Relaxed structures: Hf4IrPd

In Hf4IrPd, one Pd atom in 4 was replaced by Ni, Pt or Au. All runs used one cell of 24 atoms, in which the atoms and the lattice relaxed.

Hf4IrPd (P4/mcc), relaxed in r2SCAN (VASP):
{"group": "P4/mcc", "cell": {"a": 6.498, "c": 5.568}, "sites": [["Hf", "8m", 0.1597, 0.3293, 0], ["Ir", "2a", 0, 0, 0.25], ["Pd", "2c", 0.5, 0.5, 0.25]]}

Hf4IrPd (P4/mcc), relaxed in PBEsol (VASP):
{"group": "P4/mcc", "cell": {"a": 6.469, "c": 5.476}, "sites": [["Hf", "8m", 0.1582, 0.3323, 0], ["Ir", "2a", 0, 0, 0.25], ["Pd", "2c", 0.5, 0.5, 0.25]]}

Ni substituting for Pd in Hf4IrPd (P4/mcc), 1 in 4, relaxed in r2SCAN (VASP):
{"group": "I422", "cell": {"a": 9.149, "c": 11.118}, "sites": [["Hf", "16k", 0.0818, 0.2504, 0.8777], ["Hf", "16k", 0.0855, 0.2565, 0.3751], ["Ir", "4c", 0, 0.5, 0], ["Ir", "4d", 0, 0.5, 0.25], ["Ni", "2a", 0, 0, 0], ["Pd", "2b", 0, 0, 0.5], ["Pd", "4e", 0, 0, 0.2482]]}

Ni substituting for Pd in Hf4IrPd (P4/mcc), 1 in 4, relaxed in PBEsol (VASP):
{"group": "I422", "cell": {"a": 9.111, "c": 10.926}, "sites": [["Hf", "16k", 0.0841, 0.2499, 0.8776], ["Hf", "16k", 0.0883, 0.2556, 0.3753], ["Ir", "4c", 0, 0.5, 0], ["Ir", "4d", 0, 0.5, 0.25], ["Ni", "2a", 0, 0, 0], ["Pd", "2b", 0, 0, 0.5], ["Pd", "4e", 0, 0, 0.2481]]}

Pt substituting for Pd in Hf4IrPd (P4/mcc), 1 in 4, relaxed in r2SCAN (VASP):
{"group": "I422", "cell": {"a": 9.187, "c": 11.15}, "sites": [["Hf", "16k", 0.0842, 0.2557, 0.3749], ["Hf", "16k", 0.0844, 0.2548, 0.8753], ["Ir", "4c", 0, 0.5, 0], ["Ir", "4d", 0, 0.5, 0.25], ["Pd", "2b", 0, 0, 0.5], ["Pd", "4e", 0, 0, 0.2512], ["Pt", "2a", 0, 0, 0]]}

Pt substituting for Pd in Hf4IrPd (P4/mcc), 1 in 4, relaxed in PBEsol (VASP):
{"group": "I422", "cell": {"a": 9.145, "c": 10.968}, "sites": [["Hf", "16k", 0.0867, 0.2549, 0.375], ["Hf", "16k", 0.0867, 0.2542, 0.8752], ["Ir", "4c", 0, 0.5, 0], ["Ir", "4d", 0, 0.5, 0.25], ["Pd", "2b", 0, 0, 0.5], ["Pd", "4e", 0, 0, 0.2511], ["Pt", "2a", 0, 0, 0]]}

Au substituting for Pd in Hf4IrPd (P4/mcc), 1 in 4, relaxed in r2SCAN (VASP):
{"group": "I422", "cell": {"a": 9.219, "c": 11.121}, "sites": [["Au", "2a", 0, 0, 0], ["Hf", "16k", 0.0851, 0.2554, 0.3749], ["Hf", "16k", 0.0864, 0.2577, 0.8742], ["Ir", "4c", 0, 0.5, 0], ["Ir", "4d", 0, 0.5, 0.25], ["Pd", "2b", 0, 0, 0.5], ["Pd", "4e", 0, 0, 0.2514]]}

Au substituting for Pd in Hf4IrPd (P4/mcc), 1 in 4, relaxed in PBEsol (VASP):
{"group": "I422", "cell": {"a": 9.179, "c": 10.94}, "sites": [["Au", "2a", 0, 0, 0], ["Hf", "16k", 0.0873, 0.2546, 0.3752], ["Hf", "16k", 0.0882, 0.2569, 0.874], ["Ir", "4c", 0, 0.5, 0], ["Ir", "4d", 0, 0.5, 0.25], ["Pd", "2b", 0, 0, 0.5], ["Pd", "4e", 0, 0, 0.2514]]}
